Relaxed structures: Fm-3m Pb(111) on Im-3m W(110)

5 cells of Pb(111) on 8 of W(110), with [1-21] along [001]; the film is strained by +4.0% and +1.8% in the plane and −3.2% along its normal. The learned potential PET-MAD placed the film on the substrate, for up to three pairs of terminations. DFT then relaxed up to 6 Å on each side of the interface, with the rest of the substrate held and the rest of the film rigid, and the same atoms of each slab alone.

The interface (Pb25W48), relaxed in r2SCAN+rVV10:
73
Lattice="-3.6475 -5.1584 0 5.4713 -7.7376 0 0 0 38.4" pbc="T T F"
W -0.911 -9.024 6.798
W 1.825 -9.024 6.798
W -1.823 -6.445 6.798
W 0.913 -6.445 6.798
W 3.648 -6.445 6.798
W -2.735 -3.866 6.798
W 0.001 -3.866 6.798
W -0.911 -1.287 6.798
W 0.913 -10.315 8.949
W 0.001 -7.736 8.949
W 2.737 -7.736 8.949
W -3.646 -5.157 8.949
W -0.911 -5.157 8.949
W 1.825 -5.157 8.949
W -1.823 -2.578 8.949
W 0.913 -2.578 8.949
W 1.824 -9.027 11.177
W -1.824 -6.448 11.177
W 0.912 -6.448 11.177
W 3.647 -6.448 11.177
W -2.736 -3.869 11.177
W 0 -3.869 11.177
W 2.736 -3.869 11.177
W -0.912 -1.29 11.177
W 0.91 -10.316 13.409
W 3.647 -10.316 13.416
W 0.001 -7.741 13.414
W 2.737 -7.739 13.411
W -0.911 -5.159 13.409
W 1.82 -5.157 13.412
W 0.91 -2.578 13.411
W -0.001 -0.002 13.41
W 2.738 -11.601 15.631
W 1.829 -9.032 15.647
W 0.91 -6.451 15.643
W 3.645 -6.454 15.633
W -1.83 -6.45 15.633
W -0.007 -3.864 15.65
W 2.731 -3.87 15.641
W 4.554 -9.032 15.658
W 1.846 -12.859 17.803
W 0.897 -10.333 17.815
W 0.01 -7.753 17.831
W -0.923 -5.183 17.814
W 1.806 -5.15 17.83
W 0.911 -2.567 17.85
W 3.632 -10.336 17.883
W 2.739 -7.73 17.85
Pb 1.669 -9.14 20.308
Pb -0.058 -4.052 20.306
Pb -1.121 -7.05 20.384
Pb 2.842 -5.988 20.384
Pb -0.671 -0.948 20.404
Pb 0.859 -8.169 23.395
Pb 4.131 -6.528 23.375
Pb -2.081 -6.024 23.386
Pb 1.127 -4.539 23.411
Pb -1.767 -2.549 23.369
Pb 2.553 -11.856 26.171
Pb -0.364 -9.792 26.171
Pb 2.918 -8.245 26.171
Pb 0 -6.182 26.171
Pb 0.365 -2.571 26.171
Pb 1.713 -9.943 29.016
Pb 4.996 -8.395 29.016
Pb -1.205 -7.879 29.016
Pb 2.078 -6.332 29.016
Pb -0.84 -4.268 29.016
Pb 3.795 -10.091 31.671
Pb 0.877 -8.028 31.671
Pb 4.16 -6.48 31.671
Pb -2.041 -5.964 31.671
Pb 1.242 -4.417 31.671

The strained slab of Fm-3m Pb(111) alone (Pb25), relaxed in r2SCAN+rVV10:
25
Lattice="-3.6475 -5.1584 0 5.4713 -7.7376 0 0 0 24" pbc="T T F"
Pb 1.631 -10.02 6.572
Pb 4.911 -8.479 6.567
Pb -1.286 -7.957 6.568
Pb 1.995 -6.408 6.567
Pb -0.921 -4.344 6.571
Pb 0.804 -8.152 9.194
Pb 4.088 -6.608 9.193
Pb -2.114 -6.091 9.193
Pb 1.17 -4.544 9.194
Pb -1.748 -2.479 9.196
Pb 2.501 -11.916 11.986
Pb 2.865 -8.305 11.986
Pb -0.053 -6.242 11.986
Pb 3.23 -4.694 11.986
Pb 0.312 -2.631 11.986
Pb 1.66 -10.003 14.831
Pb 4.943 -8.455 14.831
Pb -1.258 -7.939 14.831
Pb 2.025 -6.392 14.831
Pb -0.893 -4.329 14.831
Pb 3.742 -10.151 17.486
Pb 0.824 -8.088 17.486
Pb 4.107 -6.54 17.486
Pb -2.094 -6.025 17.486
Pb 1.189 -4.477 17.486
